Relaxed crystal structures

ZrTiNi2H6 (Amm2), relaxed in r2SCAN+rVV10:
{"group": "Amm2", "cell": {"a": 4.204, "b": 3.408, "c": 10.164}, "sites": [["Zr", "2a", 0, 0, 0], ["Ti", "2b", 0.5, 0, 0.2812], ["Ni", "2a", 0, 0, 0.7131], ["Ni", "2b", 0.5, 0, 0.5743], ["H", "2a", 0, 0, 0.2151], ["H", "2b", 0.5, 0, 0.0806], ["H", "4c", 0.2587, 0, 0.4473], ["H", "4c", 0.2702, 0, 0.824]]}

TiNiSi (Pnma), relaxed in r2SCAN+rVV10:
{"group": "Pnma", "cell": {"a": 6.113, "b": 3.634, "c": 6.953}, "sites": [["Ti", "4c", 0.0219, 0.25, 0.6813], ["Ni", "4c", 0.1401, 0.25, 0.0603], ["Si", "4c", 0.7666, 0.25, 0.1215]]}

Ti2Ni2In (P4/mbm), relaxed in r2SCAN+rVV10:
{"group": "P4/mbm", "cell": {"a": 6.912, "c": 3.054}, "sites": [["Ti", "4h", 0.1644, 0.6644, 0.5], ["Ni", "4g", 0.3737, 0.8737, 0], ["In", "2a", 0, 0, 0]]}

Na2TiNiH6 (P4mm), relaxed in r2SCAN+rVV10:
{"group": "P4mm", "cell": {"a": 3.294, "c": 7.916}, "sites": [["Ti", "1b", 0.5, 0.5, 0], ["Ni", "1a", 0, 0, 0.208], ["Na", "1b", 0.5, 0.5, 0.4183], ["Na", "1a", 0, 0, 0.7244], ["H", "2c", 0.5, 0, 0.1757], ["H", "2c", 0.5, 0, 0.906], ["H", "1a", 0, 0, 0.423], ["H", "1b", 0.5, 0.5, 0.7548]]}

Mg2TiNiH4 (P4/mmm), relaxed in PBEsol:
{"group": "P4/mmm", "cell": {"a": 3.035, "c": 8.025}, "sites": [["Ti", "1a", 0, 0, 0], ["Ni", "1b", 0, 0, 0.5], ["Mg", "2h", 0.5, 0.5, 0.3028], ["H", "4i", 0, 0.5, 0.1355]]}

K2TiNiH6 (P-3m1), relaxed in r2SCAN+rVV10:
{"group": "P-3m1", "cell": {"a": 5.685, "c": 5.051}, "sites": [["Ni", "1a", 0, 0, 0], ["Ti", "1b", 0, 0, 0.5], ["K", "2d", "1/3", "2/3", 0.8119], ["H", "6i", 0.1334, 0.8666, 0.2114]]}

K2TiNiH6 (P-3m1), no spin, relaxed in r2SCAN+rVV10:
{"group": "P-3m1", "cell": {"a": 5.694, "c": 4.913}, "sites": [["Ni", "1a", 0, 0, 0], ["Ti", "1b", 0, 0, 0.5], ["K", "2d", "1/3", "2/3", 0.8199], ["H", "6i", 0.1339, 0.8661, 0.2228]]}

Na2TiNiH6 (P4/mmm), relaxed in r2SCAN+rVV10:
{"group": "P4/mmm", "cell": {"a": 3.207, "c": 8.942}, "sites": [["Ti", "1a", 0, 0, 0], ["Ni", "1b", 0, 0, 0.5], ["Na", "2h", 0.5, 0.5, 0.2906], ["H", "4i", 0, 0.5, 0.1176], ["H", "2e", 0, 0.5, 0.5]]}

Na2TiNiH6 (P4/mmm), relaxed in PBEsol:
{"group": "P4/mmm", "cell": {"a": 3.189, "c": 9.051}, "sites": [["Ti", "1a", 0, 0, 0], ["Ni", "1b", 0, 0, 0.5], ["Na", "2h", 0.5, 0.5, 0.2902], ["H", "4i", 0, 0.5, 0.1146], ["H", "2e", 0, 0.5, 0.5]]}

Mg2TiNiH6 (P4/mmm), relaxed in r2SCAN+rVV10:
{"group": "P4/mmm", "cell": {"a": 3.081, "c": 8.42}, "sites": [["Ti", "1a", 0, 0, 0], ["Ni", "1b", 0, 0, 0.5], ["Mg", "2h", 0.5, 0.5, 0.2999], ["H", "4i", 0, 0.5, 0.1317], ["H", "2g", 0, 0, 0.3221]]}

K2TiNiH6 (P4/mmm), relaxed in r2SCAN+rVV10:
{"group": "P4/mmm", "cell": {"a": 3.277, "c": 10.465}, "sites": [["Ti", "1a", 0, 0, 0], ["Ni", "1b", 0, 0, 0.5], ["K", "2h", 0.5, 0.5, 0.2873], ["H", "4i", 0, 0.5, 0.1002], ["H", "2e", 0, 0.5, 0.5]]}

KTiNi5Te2 (P4/mmm), relaxed in r2SCAN+rVV10:
{"group": "P4/mmm", "cell": {"a": 3.808, "c": 10.881}, "sites": [["Ti", "1a", 0, 0, 0], ["Ni", "1c", 0.5, 0.5, 0], ["Ni", "4i", 0, 0.5, 0.1474], ["Te", "2h", 0.5, 0.5, 0.2971], ["K", "1b", 0, 0, 0.5]]}

Cs2TiNiH6 (P4/mmm), relaxed in r2SCAN+rVV10:
{"group": "P4/mmm", "cell": {"a": 3.375, "c": 11.749}, "sites": [["Ti", "1a", 0, 0, 0], ["Ni", "1b", 0, 0, 0.5], ["Cs", "2h", 0.5, 0.5, 0.2841], ["H", "4i", 0, 0.5, 0.0877], ["H", "2e", 0, 0.5, 0.5]]}
